Relaxed structures from a DFT study of an O vacancy holding one H in amorphous InGaZnO4

They can include metastable forms and reference structures, such as a clean host or a free molecule. Learned potentials proposed many of the starting structures, and made any amorphous part.

A periodic cell (Ga24HIn24O95Zn24, charge +1), relaxed in r2SCAN:
168
Lattice="12.9229 0 0 0 12.9229 0 0 0 12.9229" pbc="T T T"
Ga 11.218 1.865 0.014
O 5.779 0.698 0.104
O 9.69 2.843 0.119
O 8.521 8.301 0.095
Ga 6.975 4.998 0.237
O 8.797 5.453 0.645
Ga 11.944 11.462 0.566
O 10.703 0.012 0.676
In 3.776 0.454 0.691
O 1.581 3.992 0.662
O 11.223 9.853 0.799
Ga 9.648 7.044 0.994
O 6.406 10.419 0.958
Ga 3.358 4.165 1.217
O 4.696 8.137 1.32
In 6.781 8.383 1.258
O 3.363 11.063 1.262
O 7.981 12.822 1.438
O 0.399 11.961 1.55
O 12.06 2.247 1.676
O 6.881 3.759 1.685
Ga 1.741 6.947 1.846
Ga 0.314 0.848 1.924
Zn 6.559 1.113 1.856
In 9.16 3.815 1.937
In 12.807 4.329 1.924
O 2.151 0.943 2.082
Ga 5.112 11.017 2.057
O 3.199 5.862 2.167
Ga 9.578 12.853 2.224
O 4.947 12.793 2.482
O 10.372 7.588 2.571
Zn 2.132 11.765 2.557
O 2.215 8.531 2.681
Zn 10.907 9.458 2.686
O 3.713 3.34 2.84
O 0.348 6.255 2.827
O 7.248 7.165 2.799
O 10.949 4.431 2.922
Ga 4.034 8.391 2.981
O 10.307 11.452 3.187
O 9.566 1.472 3.305
O 4.87 9.959 3.517
Ga 6.71 3.669 3.586
O 12.68 0.743 3.726
O 6.518 1.804 3.699
O 0.483 3.432 3.84
Zn 3.893 5.119 3.819
Zn 11.143 6.299 3.781
In 2.218 2.31 3.915
In 11.393 2.417 3.879
O 8.467 4.199 3.891
O 12.28 9.754 4.095
Zn 1.302 9.342 4.2
Zn 5.088 0.572 4.337
Ga 6.381 6.685 4.293
O 1.659 11.266 4.28
O 5.725 4.95 4.377
O 4.613 7.398 4.401
In 12.449 11.861 4.616
O 7.97 9.802 4.702
Zn 8.17 1.313 4.762
Zn 0.983 6.305 4.759
Zn 9.199 11.263 4.784
O 3.31 0.976 4.918
Zn 6.028 10.198 5.042
O 2.747 5.502 5.371
O 10.31 7.706 5.449
O 12.192 5.706 5.45
O 1.592 7.994 5.575
O 5.12 12.005 5.607
Zn 9.233 3.998 5.651
Ga 8.59 8.375 5.68
Zn 11.461 9.223 5.746
O 11.043 2.955 5.879
Zn 12.862 3.915 5.914
O 7.188 7.185 5.865
Zn 3.443 7.364 5.922
O 8.185 12.583 5.861
O 7.82 2.726 6.023
O 10.851 11.486 6.043
In 2.788 12.187 5.954
O 1.773 3.012 6.26
O 0.642 12.72 6.414
Ga 2.928 4.365 6.806
Zn 10.96 6.329 6.826
O 2.526 10.389 6.906
O 5.927 9.842 6.972
Zn 6.495 11.987 6.956
O 4.59 3.748 7.312
Zn 1.271 8.998 7.254
O 9.693 4.888 7.387
O 12.342 9.577 7.413
O 8.67 8.816 7.5
In 9.407 12.382 7.608
In 1.042 1.591 7.69
Ga 7.69 2.195 7.723
O 4.171 7.732 7.699
Zn 4.149 9.878 7.675
O 2.958 0.58 7.836
In 6.597 8.061 7.83
In 12.416 11.661 7.821
O 6.299 0.989 7.96
O 12.827 3.547 8.036
O 9.31 1.451 8.205
In 10.875 2.828 8.15
In 4.461 1.948 8.339
O 2.34 5.358 8.265
O 12.081 0.898 8.471
O 11.32 7.202 8.477
In 10.409 9.115 8.644
Zn 5.794 4.621 8.652
O 7.605 11.76 8.667
Ga 8.56 5.183 8.831
O 6.916 6.201 8.754
O 7.537 3.595 8.921
Ga 3.004 6.978 8.916
O 10.577 11.255 8.896
O 1.48 8.03 8.986
Zn 0.81 4.65 9.261
O 4.063 10.834 9.36
Ga 12.729 7.536 9.6
O 0.842 11.716 9.564
In 2.896 12.542 9.806
Ga 6.502 12.899 9.761
O 1.588 1.505 10.006
O 4.727 3.531 10.01
O 10.321 3.732 10.043
O 6.372 8.801 9.953
O 4.764 0.763 10.096
Zn 7.955 10.457 10.115
O 9.098 8.889 10.301
In 12.635 0.49 10.459
O 8.978 5.95 10.452
O 12.828 5.936 10.515
O 3.822 6.503 10.493
O 11.97 8.996 10.455
Ga 5.141 10.046 10.598
O 7.448 1.161 10.804
Zn 0.307 10.358 10.796
In 8.774 2.717 11.035
O 1.895 4.335 10.955
Ga 3.737 4.711 10.96
In 7.646 7.428 11.011
O 6.337 11.415 11.015
O 10.552 1.147 11.134
In 10.79 5.392 11.369
In 5.627 2.207 11.588
O 11.877 11.654 11.623
Ga 10.085 12.429 11.706
O 7.049 3.753 11.812
O 3.967 9.283 11.802
O 8.929 11.124 11.834
In 1.744 2.449 11.929
O 2.854 12.301 11.92
In 10.317 9.136 11.989
Ga 0.86 5.439 12.184
H 1.297 9.96 12.188
O 0.041 1.377 12.367
O 6.349 6.695 12.532
O 10.865 7.149 12.505
In 4.08 7.181 12.538
Ga 2.807 10.543 12.495
O 3.65 2.391 12.72
O 4.273 4.988 12.715
O 12.196 4.647 12.767
Zn 7.172 11.901 12.813
O 1.789 6.888 12.897

A periodic cell (Ga24HIn24O95Zn24, charge +1), relaxed in HSE06:
168
Lattice="12.9229 0 0 0 12.9229 0 0 0 12.9229" pbc="T T T"
Ga 11.219 1.854 0.018
O 5.752 0.719 0.1
O 9.699 2.839 0.138
O 8.518 8.303 0.097
Ga 6.992 5 0.228
O 8.805 5.463 0.645
Ga 11.964 11.453 0.558
In 3.767 0.461 0.684
O 1.571 3.999 0.659
O 10.721 12.92 0.682
O 11.248 9.845 0.774
Ga 9.657 7.053 0.984
O 6.413 10.414 0.984
Ga 3.338 4.188 1.22
O 4.71 8.114 1.313
In 6.786 8.383 1.262
O 3.367 11.062 1.261
O 7.997 12.861 1.382
O 0.426 11.969 1.513
O 12.075 2.227 1.669
O 6.905 3.78 1.682
Zn 6.557 1.104 1.847
Ga 1.735 6.941 1.845
In 9.169 3.838 1.925
In 12.813 4.302 1.921
Ga 0.312 0.832 1.953
O 2.148 0.94 2.096
Ga 5.105 11.012 2.061
O 3.193 5.869 2.175
Ga 9.57 12.83 2.212
O 4.945 12.789 2.472
O 10.397 7.582 2.553
Zn 2.134 11.766 2.556
O 2.217 8.521 2.676
Zn 10.89 9.473 2.675
O 3.695 3.354 2.835
O 0.357 6.227 2.828
O 7.254 7.202 2.814
O 10.963 4.402 2.909
Ga 4.036 8.377 2.968
O 10.216 11.387 3.141
O 9.578 1.416 3.325
O 4.865 9.944 3.509
Ga 6.731 3.666 3.575
O 12.619 0.697 3.716
O 6.514 1.806 3.689
Zn 11.187 6.284 3.744
O 0.479 3.379 3.829
Zn 3.907 5.126 3.824
In 2.233 2.311 3.903
In 11.378 2.394 3.873
O 8.492 4.155 3.882
O 12.284 9.787 4.091
Zn 1.298 9.344 4.186
Zn 5.075 0.57 4.328
Ga 6.386 6.696 4.294
O 1.677 11.273 4.288
O 5.75 4.955 4.35
O 4.611 7.386 4.39
O 7.954 9.809 4.737
In 12.496 11.858 4.674
Zn 8.168 1.315 4.761
Zn 0.989 6.305 4.775
Zn 9.188 11.269 4.78
O 3.297 0.978 4.922
Zn 6.01 10.192 5.052
O 2.752 5.488 5.379
O 12.193 5.701 5.445
O 10.305 7.741 5.464
O 1.598 8 5.568
O 5.117 12.008 5.609
Zn 9.24 3.977 5.662
Ga 8.583 8.383 5.695
Zn 11.448 9.264 5.742
O 11.044 2.94 5.87
Zn 12.843 3.895 5.911
O 7.181 7.196 5.867
Zn 3.445 7.357 5.919
O 8.19 12.585 5.874
O 7.816 2.721 6.027
O 10.855 11.493 6.03
In 2.799 12.191 5.966
O 1.752 3.011 6.285
O 0.648 12.715 6.439
Ga 2.913 4.357 6.817
Zn 10.949 6.345 6.812
O 2.538 10.401 6.907
O 5.917 9.836 6.988
Zn 6.501 11.993 6.955
Zn 1.274 9.01 7.247
O 4.564 3.732 7.33
O 9.696 4.89 7.396
O 12.35 9.602 7.407
O 8.665 8.808 7.517
In 9.407 12.389 7.603
In 1.043 1.589 7.709
Ga 7.692 2.196 7.726
O 4.152 7.731 7.704
Zn 4.143 9.872 7.704
O 2.958 0.588 7.847
In 6.604 8.067 7.837
In 12.416 11.664 7.842
O 6.3 0.996 7.965
O 12.809 3.533 8.055
O 9.32 1.456 8.182
In 10.869 2.832 8.169
In 4.466 1.939 8.344
O 2.332 5.358 8.268
O 12.087 0.894 8.484
O 11.329 7.229 8.459
In 10.405 9.116 8.642
Zn 5.788 4.614 8.65
O 6.907 6.202 8.728
O 7.613 11.777 8.673
Ga 8.542 5.19 8.821
O 7.53 3.604 8.902
Ga 2.991 6.977 8.918
O 10.569 11.248 8.866
O 1.47 8.025 8.979
Zn 0.799 4.657 9.259
O 4.055 10.832 9.388
Ga 12.722 7.546 9.598
O 0.845 11.728 9.568
In 2.9 12.546 9.813
Ga 6.509 12.906 9.767
O 1.594 1.502 10.006
O 4.72 3.535 10.026
O 6.386 8.799 9.965
O 4.768 0.763 10.089
O 10.307 3.722 10.066
Zn 7.966 10.467 10.115
O 9.108 8.895 10.305
O 8.977 5.96 10.436
In 12.639 0.497 10.46
O 12.815 5.945 10.509
O 3.802 6.503 10.498
O 11.972 9.004 10.454
Ga 5.153 10.045 10.603
O 7.437 1.186 10.793
Zn 0.312 10.364 10.795
O 1.881 4.342 10.96
Ga 3.722 4.714 10.965
In 7.665 7.439 11.023
O 6.345 11.415 11.014
In 8.778 2.709 11.07
O 10.537 1.14 11.151
In 10.788 5.395 11.356
In 5.621 2.21 11.582
O 11.892 11.671 11.62
Ga 10.101 12.425 11.731
O 7.053 3.74 11.821
O 3.986 9.284 11.813
O 8.946 11.121 11.83
In 1.74 2.46 11.917
O 2.867 12.298 11.92
In 10.323 9.136 11.982
Ga 0.848 5.449 12.184
H 1.313 9.953 12.196
O 0.029 1.42 12.324
O 6.362 6.686 12.52
In 4.086 7.179 12.531
O 10.844 7.152 12.478
Ga 2.823 10.544 12.495
O 3.628 2.386 12.71
O 4.253 4.997 12.716
O 12.187 4.681 12.777
Zn 7.176 11.881 12.815
O 1.786 6.885 12.902

A periodic cell (Ga24HIn24O95Zn24, net moment 1 μB), relaxed in r2SCAN:
168
Lattice="12.9229 0 0 0 12.9229 0 0 0 12.9229" pbc="T T T"
Ga 11.211 1.944 0.039
O 5.779 0.691 0.095
O 9.687 2.933 0.097
O 8.535 8.347 0.075
Ga 6.996 5.024 0.202
Ga 12.875 10.751 0.378
In 3.761 0.43 0.64
O 8.816 5.513 0.618
O 1.577 4.034 0.65
O 11.34 9.849 0.726
O 10.884 0.18 0.872
Ga 9.685 7.101 0.959
O 6.449 10.434 0.989
Ga 3.36 4.17 1.198
O 3.353 11.076 1.232
O 4.737 8.101 1.344
In 6.813 8.391 1.277
O 8.072 12.856 1.407
Ga 0.128 0.733 1.688
O 12.059 2.359 1.692
O 6.899 3.816 1.666
Zn 6.572 1.049 1.849
Ga 1.775 6.947 1.835
O 0.272 11.801 1.81
O 2.032 0.895 1.907
In 9.165 3.891 1.93
In 12.806 4.376 1.936
Ga 5.092 11.014 2.025
O 3.211 5.845 2.183
Ga 9.656 12.871 2.258
O 10.391 7.666 2.53
O 4.936 12.794 2.461
Zn 10.919 9.562 2.609
Zn 2.126 11.817 2.557
O 2.238 8.538 2.66
O 3.635 3.285 2.805
O 0.362 6.294 2.812
O 7.268 7.187 2.836
O 10.934 4.508 2.928
Ga 4.051 8.396 2.986
O 10.293 11.433 3.229
O 9.587 1.46 3.373
O 4.875 9.975 3.505
O 12.746 0.785 3.63
Ga 6.707 3.669 3.557
O 6.51 1.804 3.668
In 2.07 2.175 3.742
Zn 3.832 5.014 3.83
Zn 11.084 6.342 3.778
In 11.424 2.428 3.861
O 0.481 3.492 3.865
O 8.454 4.206 3.888
O 12.282 9.748 4.073
Zn 1.319 9.366 4.161
Zn 5.044 0.598 4.311
O 5.689 4.936 4.334
Ga 6.345 6.673 4.288
O 1.677 11.268 4.292
O 4.611 7.428 4.423
In 12.429 11.884 4.498
Zn 0.982 6.307 4.736
O 7.973 9.819 4.706
O 3.238 0.967 4.825
Zn 8.154 1.307 4.76
Zn 9.214 11.271 4.843
Zn 6.022 10.23 5.035
O 2.739 5.513 5.378
O 10.272 7.609 5.389
O 12.204 5.723 5.451
Zn 9.24 3.959 5.634
O 1.57 8.019 5.554
Ga 8.572 8.351 5.63
O 5.089 12.042 5.601
Zn 11.578 8.984 5.657
O 11.042 2.973 5.864
Zn 12.873 3.926 5.916
O 7.161 7.179 5.854
Zn 3.421 7.372 5.919
O 8.136 12.591 5.873
O 7.794 2.725 6.015
O 10.854 11.743 6.011
In 2.759 12.216 5.951
O 1.749 3.014 6.304
O 0.644 12.799 6.36
Ga 2.905 4.358 6.804
Zn 10.938 6.256 6.817
O 5.924 9.876 6.965
O 2.524 10.437 6.963
Zn 6.471 12.011 6.956
Zn 1.257 9.047 7.227
O 4.573 3.749 7.302
O 12.303 9.605 7.301
O 9.671 4.848 7.404
O 8.677 8.779 7.449
In 9.398 12.458 7.601
In 1.012 1.602 7.705
Ga 7.649 2.221 7.723
O 4.144 7.765 7.69
Zn 4.154 9.901 7.701
In 12.352 11.726 7.692
O 2.946 0.61 7.847
In 6.6 8.094 7.825
O 6.266 1.003 7.962
O 12.793 3.592 8.042
O 9.272 1.505 8.237
In 10.86 2.853 8.158
O 2.347 5.361 8.273
In 4.441 1.968 8.369
O 11.306 7.209 8.413
O 12.042 0.94 8.484
Zn 5.755 4.644 8.627
In 10.401 9.128 8.581
O 6.884 6.21 8.704
O 7.613 11.805 8.672
Ga 8.504 5.201 8.813
O 10.559 11.249 8.825
O 7.488 3.62 8.908
Ga 2.983 6.999 8.901
O 1.436 8.026 8.932
Zn 0.809 4.653 9.265
O 4.141 10.872 9.387
O 0.819 11.791 9.392
Ga 12.693 7.512 9.562
In 2.88 12.531 9.788
Ga 6.48 12.905 9.766
O 6.318 8.739 9.937
O 1.541 1.515 10.047
O 4.706 3.547 10.01
O 4.746 0.758 10.119
O 10.331 3.687 10.097
Zn 8.154 10.648 10.168
O 9.088 8.958 10.268
O 8.978 5.99 10.407
O 11.936 9.012 10.355
In 12.624 0.466 10.481
O 12.809 5.942 10.506
O 3.787 6.524 10.487
Zn 0.387 10.307 10.483
Ga 5.21 10.055 10.623
O 7.399 1.199 10.782
In 8.792 2.652 11.05
O 1.877 4.336 10.958
Ga 3.712 4.731 10.953
In 7.666 7.49 11
O 6.448 11.403 11.038
O 10.627 1.03 11.27
H 1.68 9.719 11.324
In 10.753 5.375 11.379
In 5.625 2.233 11.599
O 12.164 11.593 11.711
O 7.067 3.764 11.797
In 10.348 9.175 11.947
O 4.065 9.319 11.876
O 9.12 11.15 11.912
O 2.787 12.276 11.893
In 1.729 2.455 11.967
Ga 0.853 5.461 12.18
Ga 10.441 12.313 12.152
O 10.869 7.173 12.444
O 0.09 1.327 12.503
O 6.371 6.719 12.514
In 4.123 7.21 12.518
Ga 2.727 10.5 12.461
O 3.657 2.404 12.713
O 4.275 5.009 12.7
O 12.188 4.674 12.767
Zn 7.267 11.885 12.831
O 1.803 6.905 12.888

A periodic cell (Ga24HIn24O95Zn24, net moment 1 μB), relaxed in HSE06:
168
Lattice="12.9229 0 0 0 12.9229 0 0 0 12.9229" pbc="T T T"
Ga 11.209 1.933 0.047
O 5.757 0.716 0.095
O 9.683 2.915 0.125
O 8.528 8.347 0.075
Ga 7.01 5.029 0.199
Ga 12.882 10.742 0.363
In 3.755 0.436 0.63
O 8.825 5.519 0.617
O 1.563 4.041 0.652
O 11.355 9.833 0.707
O 10.89 0.172 0.877
Ga 9.69 7.108 0.948
O 6.448 10.422 1.005
Ga 3.338 4.197 1.201
O 3.357 11.072 1.224
O 4.741 8.082 1.333
In 6.809 8.387 1.276
O 8.078 12.861 1.391
Ga 0.12 0.72 1.694
O 12.065 2.348 1.691
O 6.92 3.841 1.668
Zn 6.569 1.033 1.843
Ga 1.765 6.945 1.835
O 0.29 11.797 1.776
O 2.027 0.892 1.905
In 9.173 3.913 1.927
In 12.804 4.36 1.938
Ga 5.084 11.008 2.026
O 3.202 5.854 2.191
Ga 9.654 12.861 2.255
O 10.406 7.661 2.514
Zn 2.121 11.813 2.547
O 4.928 12.787 2.45
Zn 10.921 9.57 2.598
O 2.24 8.529 2.661
O 3.621 3.301 2.795
O 0.366 6.273 2.816
O 7.261 7.211 2.84
O 10.942 4.493 2.922
Ga 4.053 8.38 2.973
O 10.248 11.404 3.206
O 9.598 1.425 3.39
Ga 6.723 3.666 3.548
O 4.879 9.955 3.493
O 12.705 0.75 3.616
O 6.504 1.806 3.659
In 2.086 2.172 3.709
Zn 3.844 5.023 3.834
Zn 11.108 6.338 3.762
In 11.421 2.408 3.857
O 0.481 3.449 3.856
O 8.472 4.171 3.883
O 12.285 9.774 4.077
Zn 1.32 9.372 4.155
Zn 5.028 0.594 4.302
O 5.707 4.938 4.315
Ga 6.347 6.679 4.287
O 1.682 11.279 4.293
O 4.605 7.413 4.411
In 12.451 11.887 4.541
O 7.973 9.82 4.732
O 3.221 0.974 4.826
Zn 8.149 1.313 4.758
Zn 0.984 6.306 4.751
Zn 9.209 11.278 4.836
Zn 6.015 10.223 5.039
O 2.74 5.499 5.387
O 10.28 7.626 5.392
O 12.207 5.715 5.455
Zn 9.248 3.935 5.645
O 1.569 8.025 5.551
Ga 8.576 8.351 5.636
O 5.085 12.043 5.6
Zn 11.581 9.006 5.658
O 7.161 7.191 5.847
O 11.044 2.956 5.854
Zn 12.854 3.905 5.92
Zn 3.419 7.365 5.915
O 8.141 12.593 5.876
O 7.79 2.722 6.018
O 10.861 11.751 6.012
In 2.754 12.225 5.954
O 1.722 3.018 6.349
O 0.642 12.793 6.38
Ga 2.888 4.354 6.819
Zn 10.932 6.262 6.815
O 5.923 9.869 6.973
O 2.539 10.45 6.955
Zn 6.472 12.025 6.951
Zn 1.265 9.063 7.226
O 4.547 3.736 7.319
O 12.312 9.629 7.301
O 9.675 4.847 7.415
O 8.685 8.763 7.457
In 9.396 12.465 7.59
In 1.007 1.595 7.726
Ga 7.65 2.223 7.725
O 4.12 7.768 7.692
Zn 4.153 9.899 7.717
In 12.344 11.733 7.71
In 6.617 8.101 7.825
O 2.943 0.62 7.862
O 6.266 1.012 7.966
O 12.766 3.581 8.07
O 9.281 1.508 8.207
In 10.852 2.852 8.186
O 2.336 5.367 8.28
In 4.444 1.962 8.375
O 11.318 7.236 8.398
O 12.049 0.935 8.504
Zn 5.748 4.638 8.621
In 10.4 9.13 8.582
O 6.876 6.209 8.667
O 7.62 11.827 8.675
Ga 8.487 5.208 8.802
O 10.541 11.245 8.8
O 7.479 3.628 8.891
Ga 2.972 7.002 8.905
O 1.43 8.03 8.932
Zn 0.799 4.659 9.266
O 4.143 10.87 9.403
O 0.824 11.8 9.395
Ga 12.691 7.525 9.561
In 2.887 12.532 9.791
Ga 6.49 12.914 9.774
O 6.334 8.729 9.94
O 4.696 3.549 10.021
O 4.754 0.758 10.111
O 1.54 1.512 10.058
O 10.309 3.681 10.125
Zn 8.181 10.671 10.165
O 9.098 8.969 10.272
O 8.972 6.001 10.392
O 11.941 9.023 10.356
In 12.637 0.47 10.492
O 12.797 5.953 10.503
O 3.768 6.521 10.491
Zn 0.404 10.309 10.484
Ga 5.232 10.053 10.618
O 7.395 1.225 10.774
O 1.86 4.34 10.967
Ga 3.693 4.73 10.957
In 7.684 7.502 11.011
O 6.466 11.402 11.036
In 8.784 2.66 11.095
O 10.637 1.027 11.283
H 1.714 9.709 11.318
In 10.753 5.384 11.363
In 5.614 2.236 11.594
O 12.177 11.601 11.707
O 7.06 3.755 11.811
In 10.355 9.175 11.939
O 4.092 9.314 11.874
O 9.145 11.151 11.913
O 2.807 12.27 11.888
In 1.72 2.465 11.967
Ga 0.839 5.47 12.183
Ga 10.462 12.313 12.156
O 10.845 7.177 12.418
Ga 2.759 10.498 12.448
O 0.089 1.343 12.495
O 6.381 6.712 12.503
In 4.132 7.207 12.507
O 3.636 2.398 12.698
O 4.251 5.018 12.7
O 12.175 4.702 12.773
Zn 7.292 11.846 12.842
O 1.794 6.902 12.894

A periodic cell (Ga24HIn24O95Zn24, charge -1), relaxed in r2SCAN:
168
Lattice="12.9229 0 0 0 12.9229 0 0 0 12.9229" pbc="T T T"
Ga 11.219 1.963 0.047
O 5.778 0.702 0.102
O 9.684 2.933 0.123
O 8.554 8.367 0.088
Ga 7.009 5.033 0.195
Ga 0.166 10.629 0.33
In 3.756 0.39 0.616
O 1.57 4.036 0.65
O 8.834 5.529 0.613
O 11.45 9.849 0.686
O 10.93 0.197 0.916
Ga 9.712 7.119 0.946
O 6.487 10.438 1.036
Ga 3.357 4.164 1.189
O 3.402 11.136 1.224
In 6.834 8.393 1.302
O 4.763 8.077 1.359
O 8.097 12.896 1.396
Ga 0.081 0.667 1.673
O 12.073 2.359 1.702
O 6.911 3.845 1.675
Ga 1.778 6.945 1.837
O 0.253 11.743 1.807
O 2.001 0.875 1.876
Zn 6.57 1.052 1.856
In 9.17 3.915 1.939
In 12.813 4.369 1.946
Ga 5.101 11.033 2.035
O 3.205 5.835 2.191
Ga 9.666 12.88 2.273
O 10.426 7.683 2.513
Zn 10.986 9.591 2.548
Zn 2.106 11.772 2.522
O 4.984 12.814 2.483
O 2.246 8.537 2.66
O 3.62 3.275 2.798
O 0.367 6.291 2.821
O 10.939 4.517 2.936
O 7.286 7.194 2.867
Ga 4.058 8.404 2.986
O 10.282 11.42 3.22
O 9.592 1.452 3.404
O 4.879 9.978 3.51
O 12.74 0.775 3.622
Ga 6.711 3.678 3.563
O 6.513 1.82 3.678
In 2.048 2.13 3.689
Zn 3.816 4.99 3.833
Zn 11.087 6.354 3.776
In 11.432 2.425 3.867
O 0.488 3.485 3.881
O 8.456 4.217 3.9
O 12.289 9.741 4.071
Zn 1.326 9.364 4.159
Zn 5.034 0.604 4.321
O 5.677 4.937 4.334
Ga 6.335 6.674 4.299
O 1.688 11.265 4.29
O 4.606 7.432 4.427
In 12.437 11.875 4.491
Zn 0.985 6.299 4.744
O 7.966 9.816 4.721
O 3.226 0.98 4.831
Zn 8.144 1.305 4.773
Zn 9.211 11.264 4.84
Zn 6.016 10.234 5.043
O 2.741 5.5 5.394
O 10.253 7.597 5.388
O 12.202 5.729 5.46
O 1.578 8.015 5.545
Zn 9.235 3.953 5.646
Ga 8.554 8.343 5.643
Zn 11.558 8.974 5.638
O 5.072 12.044 5.614
O 11.034 2.979 5.864
Zn 12.87 3.925 5.936
O 7.143 7.176 5.87
Zn 3.421 7.367 5.923
O 8.114 12.58 5.874
O 7.788 2.722 6.028
O 10.841 11.758 5.995
In 2.748 12.22 5.957
O 1.73 3.002 6.342
O 0.63 12.803 6.347
Ga 2.91 4.328 6.808
Zn 10.93 6.251 6.827
O 5.92 9.871 6.968
O 2.516 10.441 6.989
Zn 6.445 12.006 6.979
Zn 1.24 9.051 7.215
O 4.58 3.712 7.291
O 12.284 9.608 7.276
O 9.655 4.847 7.418
O 8.666 8.767 7.463
In 9.368 12.465 7.601
In 0.999 1.589 7.734
Ga 7.622 2.216 7.737
O 4.142 7.765 7.694
Zn 4.151 9.905 7.718
In 12.323 11.735 7.676
O 2.937 0.588 7.857
In 6.587 8.1 7.854
O 6.245 0.991 7.968
O 12.76 3.633 8.045
O 9.251 1.509 8.245
In 10.842 2.862 8.167
O 2.395 5.307 8.305
In 4.419 1.951 8.391
O 11.276 7.207 8.424
O 12.006 0.974 8.477
Zn 5.735 4.634 8.616
In 10.396 9.135 8.582
O 6.859 6.202 8.693
O 7.596 11.802 8.696
Ga 8.478 5.201 8.823
O 1.4 7.927 8.835
O 10.531 11.255 8.807
O 7.463 3.622 8.908
Ga 2.981 6.977 8.891
Zn 0.815 4.651 9.27
O 0.771 11.864 9.328
O 4.253 10.934 9.361
Ga 12.678 7.511 9.56
In 2.854 12.483 9.791
Ga 6.439 12.878 9.79
O 1.521 1.543 10.03
O 4.694 3.553 10.016
O 6.289 8.731 9.982
O 4.724 0.76 10.141
O 10.307 3.68 10.116
Zn 8.182 10.687 10.21
O 9.099 8.985 10.285
O 11.963 9.044 10.323
O 8.964 6.007 10.405
In 12.607 0.465 10.474
O 12.799 5.941 10.511
O 3.773 6.536 10.491
Zn 0.49 10.3 10.455
H 1.995 9.876 10.693
Ga 5.18 10.059 10.68
O 7.374 1.199 10.767
O 1.869 4.338 10.969
Ga 3.701 4.743 10.955
In 7.686 7.525 11.031
In 8.801 2.604 11.079
O 6.458 11.39 11.084
O 10.608 1.016 11.31
In 10.74 5.373 11.376
In 5.617 2.238 11.604
O 12.214 11.594 11.698
O 7.079 3.753 11.809
In 10.41 9.201 11.936
O 3.999 9.341 11.913
O 9.163 11.161 11.949
O 2.77 12.274 11.88
In 1.734 2.44 11.963
Ga 0.841 5.456 12.187
Ga 10.531 12.277 12.208
O 10.875 7.183 12.417
O 0.074 1.348 12.483
O 6.384 6.726 12.524
In 4.117 7.24 12.514
Ga 2.531 10.464 12.48
O 3.654 2.407 12.727
O 4.269 5.026 12.7
O 12.171 4.68 12.779
O 1.795 6.898 12.893
Zn 7.298 11.878 12.857
